Relaxed structures: Pm-3m LaZn(110) on Pnma Sr3SiO(100)

4 cells of LaZn(110) on 1 of Sr3SiO(100), with [001] along [001]; the film is strained by −4.7% and −4.8% in the plane and +4.8% along its normal. The learned potential PET-MAD placed the film on the substrate, for up to three pairs of terminations. DFT then relaxed up to 6 Å on each side of the interface, with the rest of the substrate held and the rest of the film rigid, and the same atoms of each slab alone.

The interface (20 La, 14 O, 14 Si, 42 Sr and 20 Zn atoms), relaxed in r2SCAN+rVV10:
110
Lattice="7.1204 0 0 0 10.0566 0 0 0 51.2" pbc="T T F"
Sr 1.285 0.062 6.771
Sr 1.285 4.967 6.77
Sr 3.932 2.515 7.841
O 3.379 0.053 8.062
O 3.379 4.97 8.06
Sr 3.501 7.544 8.087
Si 0.223 7.542 8.203
Si 0.118 2.514 8.317
Sr 5.576 5.193 9.508
Sr 5.574 9.891 9.509
Sr 2.043 0.248 10.123
Sr 2.043 4.779 10.122
Si 3.635 7.543 11.475
O 7.112 0.012 11.619
Sr 6.735 2.515 11.605
O 7.113 5.014 11.618
Sr 0.329 7.543 11.59
Si 3.574 2.515 11.779
Sr 5.162 5.318 13.195
Sr 5.162 9.767 13.195
Sr 1.602 0.29 13.548
Sr 1.602 4.738 13.548
Si 7.096 7.543 15.031
O 3.56 0 15.148
Sr 3.958 2.514 15.104
O 3.56 5.028 15.148
Sr 3.163 7.543 15.193
Si 0.025 2.514 15.265
Sr 5.519 5.318 16.748
Sr 5.519 9.767 16.748
Sr 1.958 0.29 17.102
Sr 1.958 4.738 17.102
Si 3.585 7.543 18.585
O 0 0 18.702
Sr 6.723 2.514 18.658
O 0 5.028 18.702
Sr 0.398 7.543 18.746
Si 3.535 2.514 18.819
Sr 5.162 5.318 20.302
Sr 5.162 9.767 20.302
Sr 1.602 0.29 20.656
Sr 1.602 4.738 20.656
Si 7.096 7.543 22.139
Sr 3.958 2.514 22.211
O 3.56 0 22.256
O 3.56 5.028 22.256
Sr 3.163 7.543 22.3
Si 0.025 2.514 22.373
Sr 5.519 5.318 23.856
Sr 5.519 9.767 23.856
Sr 1.958 0.29 24.209
Sr 1.958 4.738 24.209
Si 3.54 7.544 25.61
Sr 6.811 2.518 25.804
O 0.007 5.042 25.823
Sr 0.379 7.548 25.821
O 0.003 10.054 25.819
Si 3.535 2.519 25.876
Sr 5.017 5.278 27.218
Sr 5.013 9.814 27.221
Sr 1.422 0.169 28.014
Sr 1.429 4.888 28.018
O 3.619 5.083 29.115
O 3.597 10.019 29.105
Sr 3.646 2.53 29.173
Si 7.036 7.577 29.334
Sr 3.194 7.546 29.387
Si 6.908 2.53 29.513
Sr 5.455 5.188 30.72
Sr 5.397 9.958 30.726
La 1.111 2.45 32.337
La 1.042 7.686 32.559
Zn 3.083 0.035 33.368
La 4.773 2.631 33.364
Zn 2.677 5.102 33.424
Zn 6.474 0.103 33.736
Zn 6.858 5.082 33.656
La 4.742 7.482 33.825
Zn 2.44 7.303 35.773
Zn 7.056 7.322 35.829
Zn 6.21 2.256 35.933
La 1.305 0.134 35.962
Zn 3.454 2.311 36.032
La 1.277 4.464 36.075
La 4.738 5.223 36.126
La 4.701 9.486 36.185
La 1.252 2.389 38.794
La 4.813 2.389 38.794
Zn 3.033 4.903 38.794
Zn 6.593 4.903 38.794
La 1.252 7.417 38.794
La 4.813 7.417 38.794
Zn 3.033 9.931 38.794
Zn 6.593 9.931 38.794
La 1.247 4.902 41.392
La 4.807 4.902 41.392
La 1.247 9.93 41.392
La 4.807 9.93 41.392
Zn 3.034 2.388 41.92
Zn 6.594 2.388 41.92
Zn 3.034 7.417 41.92
Zn 6.594 7.417 41.92
Zn 3.034 4.89 43.951
Zn 6.595 4.89 43.951
Zn 3.034 9.918 43.951
Zn 6.595 9.918 43.951
La 1.252 2.376 44.482
La 4.813 2.376 44.482
La 1.252 7.404 44.482
La 4.813 7.404 44.482

The strained slab of Pm-3m LaZn(110) alone (20 La and 20 Zn atoms), relaxed in r2SCAN+rVV10:
40
Lattice="7.1204 0 0 0 10.0566 0 0 0 25.6" pbc="T T F"
La 4.777 2.831 7.035
La 1.217 7.866 7.016
La 1.22 2.335 7.35
La 4.78 7.362 7.325
Zn 2.582 5.135 7.549
Zn 3.413 0.098 7.553
Zn 6.144 0.1 7.552
Zn 6.976 5.133 7.55
Zn 2.58 7.413 9.744
Zn 6.981 7.409 9.748
Zn 3.42 2.378 9.768
Zn 6.14 2.381 9.765
La 1.22 0.171 10.089
La 4.78 5.202 10.076
La 1.222 4.613 10.228
La 4.782 9.634 10.227
La 1.223 2.499 12.757
La 4.783 2.499 12.757
Zn 3.003 5.013 12.757
Zn 6.563 5.013 12.757
La 1.223 7.527 12.757
La 4.783 7.527 12.757
Zn 3.003 10.041 12.757
Zn 6.563 10.041 12.757
La 1.217 5.012 15.356
La 4.777 5.012 15.356
La 1.217 10.04 15.356
La 4.777 10.04 15.356
Zn 3.004 2.499 15.884
Zn 6.564 2.499 15.884
Zn 3.004 7.527 15.884
Zn 6.564 7.527 15.884
Zn 3.004 5 17.915
Zn 6.565 5 17.915
Zn 3.004 10.029 17.915
Zn 6.565 10.029 17.915
La 1.223 2.486 18.446
La 4.783 2.486 18.446
La 1.223 7.514 18.446
La 4.783 7.514 18.446
